Relaxed structures from a DFT study of these cases:
- MoCl5 adsorbed on a full inhibitor layer of pyridine (bound by pyridine → C5H4N* + ½ H2; 4.6 per nm²) on bare Mo(110)
- the reaction MoCl5 → MoCl4* + Cl* at a full inhibitor layer of pyridine (bound by pyridine → C5H4N* + ½ H2; 4.6 per nm²) on bare Mo(110)
- MoCl5 adsorbed on a full inhibitor layer of pyridine (bound by pyridine → C5H4N* + ½ H2; 4.6 per nm²), less one molecule per cell, on bare Mo(110)
- the reaction MoCl5 → MoCl4* + Cl* at a full inhibitor layer of pyridine (bound by pyridine → C5H4N* + ½ H2; 4.6 per nm²), less one molecule per cell, on bare Mo(110)

They can include metastable forms and reference structures, such as a clean host or a free molecule. Learned potentials proposed many of the starting structures, and made any amorphous part.

A slab (C35Cl5H28Mo89N7, net moment 2 μB), relaxed in r2SCAN+rVV10 with the first 44 atoms held:
164
Lattice="12.9631 0 0 -6.1003 11.8623 0 0 0 30" pbc="T T F"
Mo 6.482 0 6
Mo 9.15 0.539 6
Mo 11.819 1.078 6
Mo 1.525 1.618 6
Mo 4.194 2.157 6
Mo 6.863 2.696 6
Mo 9.532 3.235 6
Mo -0.762 3.774 6
Mo 1.906 4.314 6
Mo 4.575 4.853 6
Mo 7.244 5.392 6
Mo -3.05 5.931 6
Mo -0.381 6.47 6
Mo 2.288 7.01 6
Mo 4.957 7.549 6
Mo 7.625 8.088 6
Mo -2.669 8.627 6
Mo 0 9.166 6
Mo 2.669 9.706 6
Mo 5.338 10.245 6
Mo -4.957 10.784 6
Mo -2.288 11.323 6
Mo 0 0 8.223
Mo 2.669 0.539 8.223
Mo 5.338 1.078 8.223
Mo 8.007 1.618 8.223
Mo 10.676 2.157 8.223
Mo 0.381 2.696 8.223
Mo 3.05 3.235 8.223
Mo 5.719 3.774 8.223
Mo 8.388 4.314 8.223
Mo -1.906 4.853 8.223
Mo 0.763 5.392 8.223
Mo 3.431 5.931 8.223
Mo 6.1 6.47 8.223
Mo 8.769 7.01 8.223
Mo -1.525 7.549 8.223
Mo 1.144 8.088 8.223
Mo 3.813 8.627 8.223
Mo 6.482 9.166 8.223
Mo -3.813 9.706 8.223
Mo -1.144 10.245 8.223
Mo 1.525 10.784 8.223
Mo 4.194 11.323 8.223
Mo 6.449 0.009 10.412
Mo 6.876 2.694 10.443
Mo -0.772 3.787 10.41
Mo 4.974 7.537 10.436
Mo 7.623 8.112 10.447
Mo 2.676 9.686 10.444
Mo 5.311 10.259 10.441
Mo -2.282 11.287 10.434
Mo 9.139 0.535 10.476
Mo 11.83 1.083 10.492
Mo 1.551 1.612 10.454
Mo 4.169 2.167 10.461
Mo 9.544 3.249 10.469
Mo 1.877 4.301 10.497
Mo 4.561 4.839 10.465
Mo 7.24 5.387 10.466
Mo 9.889 5.96 10.457
Mo -0.384 6.479 10.49
Mo 2.278 7.016 10.458
Mo -2.654 8.632 10.465
Mo 0.015 9.176 10.488
Mo -4.971 10.773 10.474
Mo 5.37 1.076 12.533
Mo 2.634 0.511 12.576
Mo 8.011 1.642 12.62
Mo 10.672 2.145 12.636
Mo 5.734 3.793 12.64
Mo 8.368 4.306 12.626
Mo -1.838 4.834 12.634
Mo 3.399 5.874 12.607
Mo 6.059 6.486 12.591
Mo 8.768 7.007 12.572
Mo -1.513 7.545 12.639
Mo 3.813 8.671 12.584
Mo -1.14 10.227 12.65
Mo 1.528 10.834 12.638
Mo 4.21 11.333 12.62
Mo 6.857 11.826 12.631
Mo 0.344 2.661 12.697
Mo 0.785 5.383 12.662
Mo 1.164 8.015 12.685
Mo 6.465 9.13 12.656
Mo -3.737 9.763 12.719
Mo 3.163 3.201 12.775
C 6.828 0.602 14.232
C -2.664 6.297 14.222
C 2.822 10.116 14.217
C 1.2 1.417 14.258
C -1.308 3.299 14.256
N -0.221 4.223 14.311
N 5.119 5.392 14.265
N 9.145 5.478 14.303
N -0.006 11.25 14.281
N 2.567 1.779 14.368
C 4.045 4.468 14.384
N 2.427 8.764 14.361
C 7.273 9.344 14.646
N -4.339 9.501 14.777
H 6.44 6.721 15.19
H 3.585 11.845 15.266
H 12.494 0.579 15.362
C 0.595 0.793 15.393
H 7.659 2.173 15.449
C 5.602 6.054 15.377
C -2.139 6.795 15.446
H -1.221 7.379 15.415
C 3.358 10.786 15.356
C 7.13 1.225 15.482
C 3.289 1.39 15.476
H 4.341 1.657 15.455
H 10.231 2.214 15.455
C 11.101 2.864 15.499
H 7.735 4.544 15.507
C 8.593 5.207 15.53
H 1.049 5.34 15.528
H -0.747 9.703 15.459
C -0.292 10.686 15.508
C 0.252 4.608 15.55
H 2.35 7.094 15.593
C 2.647 8.135 15.559
C 3.504 4.34 15.704
H 5.45 9.016 15.719
H 2.664 3.678 15.839
C 6.517 9.154 15.812
C -3.751 9.491 15.981
H -2.681 9.647 16.003
C 1.319 0.52 16.526
C 2.704 0.795 16.555
C 5.062 5.917 16.617
C 3.5 10.142 16.559
C 6.761 0.677 16.68
C -1.338 3.232 16.702
C -0.241 4.125 16.721
C 9.085 5.722 16.694
C -2.739 6.55 16.654
C 3.149 8.781 16.655
C -0.008 11.294 16.691
C 3.969 5.041 16.784
C 7.123 9.107 17.059
C -4.464 9.289 17.15
H 0.836 0.084 17.39
H 3.308 0.539 17.417
H 5.463 6.489 17.444
H 3.867 10.668 17.432
H 6.987 1.177 17.615
H 11.197 2.872 17.63
H 8.6 5.478 17.631
H -2.326 6.975 17.561
H 3.244 8.243 17.591
H -0.289 10.809 17.617
H 0.19 4.467 17.651
Cl 0.4 7.199 17.745
H 3.495 4.945 17.755
H 6.527 8.949 17.953
H -3.933 9.275 18.094
Cl -1.475 9.332 19.316
Mo 0.695 8.329 19.709
Cl 1.667 10.383 19.712
Cl 2.827 7.27 19.932
Cl -0.035 7.431 21.632

A slab (C35Cl5H28Mo89N7, net moment 2 μB), relaxed in r2SCAN+rVV10 with the first 44 atoms held:
164
Lattice="12.9631 0 0 -6.1003 11.8623 0 0 0 30" pbc="T T F"
Mo 6.482 0 6
Mo 9.15 0.539 6
Mo 11.819 1.078 6
Mo 1.525 1.618 6
Mo 4.194 2.157 6
Mo 6.863 2.696 6
Mo 9.532 3.235 6
Mo -0.762 3.774 6
Mo 1.906 4.314 6
Mo 4.575 4.853 6
Mo 7.244 5.392 6
Mo -3.05 5.931 6
Mo -0.381 6.47 6
Mo 2.288 7.01 6
Mo 4.957 7.549 6
Mo 7.625 8.088 6
Mo -2.669 8.627 6
Mo 0 9.166 6
Mo 2.669 9.706 6
Mo 5.338 10.245 6
Mo -4.957 10.784 6
Mo -2.288 11.323 6
Mo 0 0 8.223
Mo 2.669 0.539 8.223
Mo 5.338 1.078 8.223
Mo 8.007 1.618 8.223
Mo 10.676 2.157 8.223
Mo 0.381 2.696 8.223
Mo 3.05 3.235 8.223
Mo 5.719 3.774 8.223
Mo 8.388 4.314 8.223
Mo -1.906 4.853 8.223
Mo 0.763 5.392 8.223
Mo 3.431 5.931 8.223
Mo 6.1 6.47 8.223
Mo 8.769 7.01 8.223
Mo -1.525 7.549 8.223
Mo 1.144 8.088 8.223
Mo 3.813 8.627 8.223
Mo 6.482 9.166 8.223
Mo -3.813 9.706 8.223
Mo -1.144 10.245 8.223
Mo 1.525 10.784 8.223
Mo 4.194 11.323 8.223
Mo 6.45 0.009 10.413
Mo 6.877 2.694 10.443
Mo -0.773 3.788 10.412
Mo 4.974 7.537 10.437
Mo 7.623 8.113 10.447
Mo 2.676 9.686 10.444
Mo 5.311 10.259 10.44
Mo -2.282 11.287 10.435
Mo 9.139 0.535 10.475
Mo 11.83 1.083 10.492
Mo 1.551 1.612 10.454
Mo 4.17 2.167 10.461
Mo 9.543 3.249 10.469
Mo 1.877 4.301 10.497
Mo 4.561 4.839 10.465
Mo 7.24 5.388 10.466
Mo 9.89 5.961 10.457
Mo -0.384 6.479 10.49
Mo 2.278 7.015 10.457
Mo -2.654 8.632 10.464
Mo 0.015 9.176 10.487
Mo -4.971 10.773 10.475
Mo 5.37 1.076 12.533
Mo 2.634 0.512 12.576
Mo 8.011 1.643 12.619
Mo 10.672 2.143 12.634
Mo 5.734 3.793 12.64
Mo 8.371 4.308 12.624
Mo -1.84 4.833 12.636
Mo 3.399 5.874 12.608
Mo 6.061 6.487 12.591
Mo 8.767 7.011 12.572
Mo -1.515 7.543 12.639
Mo 3.812 8.67 12.584
Mo -1.139 10.228 12.648
Mo 1.529 10.834 12.639
Mo 4.21 11.333 12.62
Mo 6.856 11.826 12.631
Mo 0.344 2.661 12.698
Mo 0.786 5.383 12.663
Mo 1.164 8.014 12.685
Mo 6.464 9.131 12.657
Mo -3.738 9.764 12.717
Mo 3.162 3.201 12.776
C 6.83 0.603 14.232
C -2.657 6.314 14.224
C 2.823 10.115 14.218
C 1.201 1.417 14.259
C -1.306 3.298 14.255
N -0.221 4.224 14.312
N 5.123 5.389 14.265
N 9.159 5.483 14.298
N -0.007 11.253 14.279
N 2.567 1.781 14.369
C 4.046 4.469 14.384
N 2.425 8.763 14.362
C 7.279 9.343 14.645
N -4.334 9.503 14.776
H 6.452 6.71 15.19
H 3.589 11.841 15.268
H 12.496 0.576 15.36
C 0.596 0.791 15.392
C 5.611 6.047 15.377
H -1.223 7.395 15.429
C 3.36 10.783 15.357
C 7.133 1.225 15.482
C 3.289 1.392 15.477
H 4.34 1.659 15.457
H 7.666 2.17 15.45
H 10.236 2.206 15.452
C 11.104 2.859 15.497
H 7.755 4.528 15.493
C 8.61 5.195 15.523
H 1.047 5.341 15.532
C -2.135 6.801 15.454
H -0.75 9.706 15.456
C -0.294 10.689 15.507
C 0.252 4.606 15.552
H 2.344 7.094 15.593
C 2.643 8.134 15.559
C 3.506 4.343 15.704
H 5.456 9.012 15.717
H 2.663 3.683 15.84
C 6.522 9.15 15.809
C -3.745 9.49 15.979
H -2.676 9.648 16.002
C 1.319 0.518 16.525
C 2.704 0.795 16.556
C 5.071 5.912 16.616
C 3.502 10.138 16.559
C 6.761 0.677 16.68
C -1.333 3.221 16.7
C -0.239 4.117 16.721
C 9.1 5.699 16.692
C -2.729 6.535 16.66
C 3.148 8.777 16.655
C -0.011 11.296 16.689
C 3.974 5.041 16.784
C 7.129 9.1 17.056
C -4.458 9.284 17.148
H 0.836 0.08 17.389
H 3.308 0.539 17.417
H 5.475 6.481 17.444
H 3.871 10.662 17.433
H 6.988 1.175 17.615
H 11.205 2.856 17.627
H 8.618 5.441 17.627
H -2.318 6.953 17.571
H 3.242 8.239 17.591
H -0.294 10.81 17.615
H 0.192 4.457 17.653
H 3.5 4.947 17.755
Cl 0.417 7.175 17.772
H 6.533 8.938 17.95
H -3.928 9.267 18.092
Cl -1.47 9.321 19.309
Mo 0.708 8.338 19.718
Cl 1.662 10.401 19.7
Cl 2.848 7.302 19.953
Cl -0.018 7.462 21.652

A slab (C35Cl5H28Mo89N7, net moment 2 μB), relaxed in r2SCAN+rVV10 with the first 44 atoms held:
164
Lattice="12.9631 0 0 -6.1003 11.8623 0 0 0 30" pbc="T T F"
Mo 6.482 0 6
Mo 9.15 0.539 6
Mo 11.819 1.078 6
Mo 1.525 1.618 6
Mo 4.194 2.157 6
Mo 6.863 2.696 6
Mo 9.532 3.235 6
Mo -0.762 3.774 6
Mo 1.906 4.314 6
Mo 4.575 4.853 6
Mo 7.244 5.392 6
Mo -3.05 5.931 6
Mo -0.381 6.47 6
Mo 2.288 7.01 6
Mo 4.957 7.549 6
Mo 7.625 8.088 6
Mo -2.669 8.627 6
Mo 0 9.166 6
Mo 2.669 9.706 6
Mo 5.338 10.245 6
Mo -4.957 10.784 6
Mo -2.288 11.323 6
Mo 0 0 8.223
Mo 2.669 0.539 8.223
Mo 5.338 1.078 8.223
Mo 8.007 1.618 8.223
Mo 10.676 2.157 8.223
Mo 0.381 2.696 8.223
Mo 3.05 3.235 8.223
Mo 5.719 3.774 8.223
Mo 8.388 4.314 8.223
Mo -1.906 4.853 8.223
Mo 0.763 5.392 8.223
Mo 3.431 5.931 8.223
Mo 6.1 6.47 8.223
Mo 8.769 7.01 8.223
Mo -1.525 7.549 8.223
Mo 1.144 8.088 8.223
Mo 3.813 8.627 8.223
Mo 6.482 9.166 8.223
Mo -3.813 9.706 8.223
Mo -1.144 10.245 8.223
Mo 1.525 10.784 8.223
Mo 4.194 11.323 8.223
Mo 6.473 0.011 10.426
Mo 4.181 2.168 10.443
Mo -0.773 3.782 10.414
Mo 9.9 5.929 10.446
Mo 2.257 7.018 10.423
Mo -2.651 8.614 10.424
Mo 2.688 9.69 10.441
Mo -2.277 11.298 10.418
Mo 9.148 0.546 10.48
Mo 11.828 1.099 10.469
Mo 1.546 1.617 10.451
Mo 6.889 2.724 10.473
Mo 9.547 3.253 10.487
Mo 1.865 4.297 10.489
Mo 4.547 4.854 10.462
Mo 7.248 5.391 10.516
Mo -0.395 6.458 10.463
Mo 4.962 7.532 10.471
Mo 7.614 8.095 10.476
Mo 0.022 9.182 10.459
Mo 5.337 10.27 10.469
Mo -4.96 10.772 10.479
Mo 5.395 1.078 12.537
Mo 2.655 0.569 12.55
Mo 8.049 1.616 12.612
Mo 10.721 2.102 12.633
Mo 0.773 5.384 12.622
Mo 3.337 5.899 12.593
Mo 8.782 7.086 12.593
Mo -1.518 7.562 12.579
Mo 1.135 8.053 12.588
Mo 3.772 8.677 12.588
Mo -1.165 10.256 12.581
Mo 4.196 11.296 12.627
Mo 0.408 2.622 12.717
Mo 5.723 3.718 12.687
Mo -1.907 4.81 12.651
Mo 5.968 6.465 12.663
Mo 6.47 9.155 12.686
Mo -3.72 9.821 12.662
Mo 1.538 10.823 12.662
Mo 6.888 11.762 12.722
Mo 3.221 3.236 12.802
Mo 8.444 4.345 12.78
C 6.877 0.547 14.247
C -1.222 3.267 14.237
C -2.599 6.538 14.206
N -0.141 11.317 14.218
N -0.183 4.245 14.269
N 4.607 5.845 14.325
N 2.217 9.025 14.27
C 3.018 10.207 14.262
C 1.339 1.558 14.353
N 2.732 1.752 14.367
C 4.05 4.568 14.424
N 9.613 5.387 14.476
Cl 7.279 7.402 14.497
C 7.176 10.353 14.505
N -4.446 10.081 14.664
Cl 6.919 3.954 14.78
H -1.323 8.058 15.033
H 4.564 1.473 15.318
C -1.965 7.212 15.279
H -1.266 9.936 15.264
C 3.495 1.326 15.429
H 1.144 5.342 15.439
H 1.143 7.634 15.383
C -0.602 10.779 15.396
C 7.239 1.011 15.544
H 10.401 2.12 15.47
C 11.225 2.829 15.492
C 0.319 4.642 15.495
H 5.112 7.57 15.473
C 1.742 8.535 15.463
H 5.287 10.338 15.49
C 3.279 10.8 15.53
H 3.833 11.733 15.534
H -0.302 0.993 15.625
C 0.767 1.11 15.577
H 7.95 1.823 15.615
C 4.647 6.6 15.575
C 6.343 10.197 15.624
C 3.746 4.203 15.817
C 9.441 5.052 15.795
H -2.905 9.552 15.93
C -3.96 9.761 15.873
H 3.49 3.188 16.038
H 8.844 4.181 16.003
C 3.607 6.471 16.53
C 2.933 0.906 16.595
C -2.157 6.849 16.587
C -0.266 11.258 16.619
C 6.734 0.476 16.698
C 1.527 0.853 16.686
C -1.24 3.265 16.683
C -0.164 4.184 16.678
C 3.166 5.155 16.696
C 1.997 9.13 16.661
C 2.817 10.276 16.704
C 9.961 5.763 16.84
C 6.833 9.83 16.862
C -4.76 9.623 16.989
H 3.348 7.263 17.212
Mo 5.343 5.23 17.251
H 3.567 0.66 17.436
H -1.692 7.399 17.398
H 2.505 4.862 17.499
H -0.674 10.792 17.507
H 1.051 0.573 17.618
H 11.31 2.91 17.62
H 0.269 4.54 17.603
H 1.585 8.699 17.565
H 3.036 10.76 17.649
H 7.021 0.889 17.654
H 6.169 9.676 17.704
H 9.711 5.452 17.845
Cl 7.054 6.755 17.849
H -4.321 9.312 17.927
Cl 6.662 3.404 18.036
Cl 4.366 5.521 19.375

A slab (C30Cl5H24Mo89N6, net moment 2.1 μB), relaxed in r2SCAN+rVV10 with the first 44 atoms held:
154
Lattice="12.9631 0 0 -6.1003 11.8623 0 0 0 27.5" pbc="T T F"
Mo 6.482 0 6
Mo 9.15 0.539 6
Mo 11.819 1.078 6
Mo 1.525 1.618 6
Mo 4.194 2.157 6
Mo 6.863 2.696 6
Mo 9.532 3.235 6
Mo -0.762 3.774 6
Mo 1.906 4.314 6
Mo 4.575 4.853 6
Mo 7.244 5.392 6
Mo -3.05 5.931 6
Mo -0.381 6.47 6
Mo 2.288 7.01 6
Mo 4.957 7.549 6
Mo 7.625 8.088 6
Mo -2.669 8.627 6
Mo 0 9.166 6
Mo 2.669 9.706 6
Mo 5.338 10.245 6
Mo -4.957 10.784 6
Mo -2.288 11.323 6
Mo 0 0 8.223
Mo 2.669 0.539 8.223
Mo 5.338 1.078 8.223
Mo 8.007 1.618 8.223
Mo 10.676 2.157 8.223
Mo 0.381 2.696 8.223
Mo 3.05 3.235 8.223
Mo 5.719 3.774 8.223
Mo 8.388 4.314 8.223
Mo -1.906 4.853 8.223
Mo 0.763 5.392 8.223
Mo 3.431 5.931 8.223
Mo 6.1 6.47 8.223
Mo 8.769 7.01 8.223
Mo -1.525 7.549 8.223
Mo 1.144 8.088 8.223
Mo 3.813 8.627 8.223
Mo 6.482 9.166 8.223
Mo -3.813 9.706 8.223
Mo -1.144 10.245 8.223
Mo 1.525 10.784 8.223
Mo 4.194 11.323 8.223
Mo 6.444 0.012 10.421
Mo 1.544 1.599 10.445
Mo 4.17 2.175 10.441
Mo 6.877 2.686 10.443
Mo -0.731 3.772 10.439
Mo 4.974 7.526 10.437
Mo 7.604 8.103 10.439
Mo 9.14 0.524 10.479
Mo 11.808 1.093 10.451
Mo 9.546 3.257 10.481
Mo 1.901 4.319 10.47
Mo 4.573 4.851 10.452
Mo 7.244 5.38 10.465
Mo -3.047 5.954 10.451
Mo -0.381 6.47 10.512
Mo 2.267 7.02 10.465
Mo -2.647 8.624 10.452
Mo 0.006 9.176 10.508
Mo 2.667 9.685 10.457
Mo 5.335 10.254 10.469
Mo -4.953 10.784 10.453
Mo -2.287 11.316 10.47
Mo 2.637 0.553 12.613
Mo 5.318 1.069 12.578
Mo 8.007 1.621 12.607
Mo 10.69 2.158 12.607
Mo 0.398 2.709 12.577
Mo 3.098 3.219 12.625
Mo 5.744 3.77 12.615
Mo 8.357 4.294 12.618
Mo 3.409 5.873 12.593
Mo 6.077 6.48 12.619
Mo 8.752 7.01 12.558
Mo 3.812 8.66 12.559
Mo 6.499 9.162 12.629
Mo -3.802 9.737 12.603
Mo 4.235 11.346 12.646
Mo 6.826 11.851 12.621
Mo -1.934 4.837 12.695
Mo 0.761 5.414 12.677
Mo -1.552 7.587 12.715
Mo 1.179 8.012 12.741
Mo -1.123 10.218 12.66
Mo 1.541 10.829 12.675
C 6.89 0.551 14.221
C -1.152 3.263 14.224
C 4.122 4.346 14.249
C 2.842 10.109 14.23
C 7.519 10.302 14.24
N -0.088 4.195 14.318
N 5.103 5.371 14.274
N 9.657 5.433 14.254
C -2.859 6.781 14.337
N -4.429 11.294 14.272
N -0.214 11.415 14.295
N 2.535 8.736 14.376
H 8.864 3.753 15.191
H 3.648 11.843 15.237
C 9.057 4.812 15.321
C 3.517 10.768 15.297
H 2.918 0.632 15.441
C 7.299 1.162 15.445
H 8.064 1.931 15.389
H 10.557 1.929 15.368
C 11.368 2.649 15.435
H 6.334 6.602 15.427
H 2.934 3.051 15.501
C 3.685 3.836 15.51
C 5.573 5.829 15.491
C -3.185 7.455 15.539
C 2.974 8.077 15.495
H 6.286 9.033 15.474
C 7.073 9.785 15.493
H -1.452 10.272 15.538
C -0.714 11.066 15.538
C -3.948 11.728 15.497
C 0.448 4.474 15.561
H 1.235 5.216 15.574
H 2.704 7.03 15.561
H -2.886 8.49 15.644
Cl -0.09 7.772 15.988
C 3.903 10.083 16.428
C 8.78 5.481 16.483
C 3.636 8.708 16.518
C -1.031 2.933 16.646
C 9.138 6.832 16.593
C 6.771 0.81 16.651
C 0.014 3.881 16.707
C 4.156 4.318 16.697
C 5.128 5.347 16.681
C 7.595 10.205 16.682
C -4.373 11.213 16.679
C -0.31 11.655 16.694
H 4.387 10.603 17.247
H 8.309 4.953 17.302
H 3.881 8.137 17.403
H 11.584 2.446 17.548
H 8.963 7.383 17.508
H 7.098 1.292 17.564
H 3.786 3.933 17.638
H 0.47 4.173 17.644
H 5.521 5.757 17.602
H 7.255 9.781 17.619
H -0.738 11.31 17.626
H -3.934 11.566 17.602
Cl 1.865 6.334 18.278
Mo -0.08 7.76 18.278
Cl -2.032 9.178 18.322
Cl -1.261 6.136 19.343
Cl 1.115 9.378 19.334

A slab (C30Cl5H24Mo89N6, net moment 2.9 μB), relaxed in r2SCAN+rVV10 with the first 44 atoms held:
154
Lattice="12.9631 0 0 -6.1003 11.8623 0 0 0 27.5" pbc="T T F"
Mo 6.482 0 6
Mo 9.15 0.539 6
Mo 11.819 1.078 6
Mo 1.525 1.618 6
Mo 4.194 2.157 6
Mo 6.863 2.696 6
Mo 9.532 3.235 6
Mo -0.762 3.774 6
Mo 1.906 4.314 6
Mo 4.575 4.853 6
Mo 7.244 5.392 6
Mo -3.05 5.931 6
Mo -0.381 6.47 6
Mo 2.288 7.01 6
Mo 4.957 7.549 6
Mo 7.625 8.088 6
Mo -2.669 8.627 6
Mo 0 9.166 6
Mo 2.669 9.706 6
Mo 5.338 10.245 6
Mo -4.957 10.784 6
Mo -2.288 11.323 6
Mo 0 0 8.223
Mo 2.669 0.539 8.223
Mo 5.338 1.078 8.223
Mo 8.007 1.618 8.223
Mo 10.676 2.157 8.223
Mo 0.381 2.696 8.223
Mo 3.05 3.235 8.223
Mo 5.719 3.774 8.223
Mo 8.388 4.314 8.223
Mo -1.906 4.853 8.223
Mo 0.763 5.392 8.223
Mo 3.431 5.931 8.223
Mo 6.1 6.47 8.223
Mo 8.769 7.01 8.223
Mo -1.525 7.549 8.223
Mo 1.144 8.088 8.223
Mo 3.813 8.627 8.223
Mo 6.482 9.166 8.223
Mo -3.813 9.706 8.223
Mo -1.144 10.245 8.223
Mo 1.525 10.784 8.223
Mo 4.194 11.323 8.223
Mo 6.438 0.002 10.431
Mo 11.807 1.094 10.441
Mo 1.544 1.605 10.448
Mo 4.168 2.178 10.438
Mo 6.878 2.68 10.442
Mo -0.74 3.777 10.444
Mo 4.577 4.844 10.448
Mo -3.058 5.95 10.442
Mo 2.289 7.019 10.432
Mo 4.98 7.525 10.431
Mo 7.604 8.099 10.437
Mo 2.663 9.674 10.45
Mo -4.945 10.782 10.449
Mo 9.137 0.518 10.474
Mo 9.543 3.253 10.474
Mo 1.897 4.329 10.467
Mo 7.241 5.374 10.462
Mo -0.374 6.483 10.524
Mo -2.636 8.636 10.482
Mo 0.006 9.177 10.539
Mo 5.342 10.253 10.462
Mo -2.284 11.334 10.467
Mo 3.818 8.651 12.538
Mo 2.632 0.54 12.617
Mo 5.334 1.064 12.569
Mo 8.018 1.647 12.601
Mo 10.706 2.151 12.6
Mo 0.408 2.705 12.577
Mo 3.099 3.219 12.622
Mo 5.728 3.776 12.627
Mo 8.37 4.291 12.614
Mo 3.396 5.891 12.578
Mo 6.071 6.474 12.611
Mo 8.721 7.011 12.564
Mo 6.52 9.163 12.629
Mo -3.802 9.737 12.599
Mo 4.254 11.355 12.633
Mo 6.834 11.846 12.609
Mo -1.922 4.836 12.7
Mo 0.775 5.413 12.654
Mo -1.624 7.511 12.724
Mo 1.605 10.849 12.675
Mo 1.202 8.044 12.816
Mo -1.096 10.24 12.77
C 6.927 0.426 14.22
C -1.091 3.18 14.219
C 2.893 10.118 14.246
C 7.544 10.269 14.25
N -0.246 4.323 14.302
C 4.048 4.399 14.251
N 5.134 5.317 14.272
N 9.562 5.299 14.28
C -2.918 6.632 14.35
N -4.592 11.419 14.288
N 2.619 8.741 14.382
N -0.413 11.629 14.351
Cl -0.431 8.552 14.651
H 8.775 3.632 15.245
H 8.397 1.6 15.285
C 3.586 10.76 15.31
H 3.724 11.833 15.257
H 2.379 1.053 15.449
C 7.421 1.127 15.361
H 10.908 1.644 15.379
C 11.491 2.557 15.445
C 9.042 4.673 15.387
H 6.502 6.4 15.417
C 1.785 0.148 15.507
H 2.638 3.359 15.51
C 3.499 4.022 15.516
C 5.643 5.739 15.486
C 3.027 8.076 15.504
H 6.509 8.83 15.48
C 7.129 9.723 15.501
C 0.097 4.807 15.554
H 0.715 5.698 15.562
H 2.75 7.029 15.555
C -3.101 7.284 15.596
H -1.941 11.016 15.63
C -1.054 11.633 15.568
H -2.788 8.314 15.699
C 3.968 10.071 16.439
C 6.728 1.171 16.54
C 3.681 8.703 16.535
C 5.52 0.451 16.649
C 8.88 5.322 16.58
C -1.107 3.054 16.663
C -0.312 4.222 16.713
C 3.997 4.487 16.7
C 5.113 5.359 16.678
C 9.294 6.66 16.687
C 7.482 10.288 16.693
C -4.718 11.478 16.691
H 4.449 10.588 17.26
H 7.125 1.703 17.397
H 8.451 4.789 17.419
H 3.907 8.137 17.428
H 1.666 0.098 17.616
H 4.99 0.373 17.588
H 11.555 2.558 17.578
H 3.541 4.206 17.641
H -0.004 4.668 17.649
H 5.547 5.735 17.596
H 9.189 7.208 17.616
H 7.182 9.838 17.632
Cl 1.419 6.756 18.098
Cl -2.298 9.609 18.056
Mo -0.327 8.335 18.514
Cl 1.083 10.121 18.789
Cl -1.236 7.193 20.263
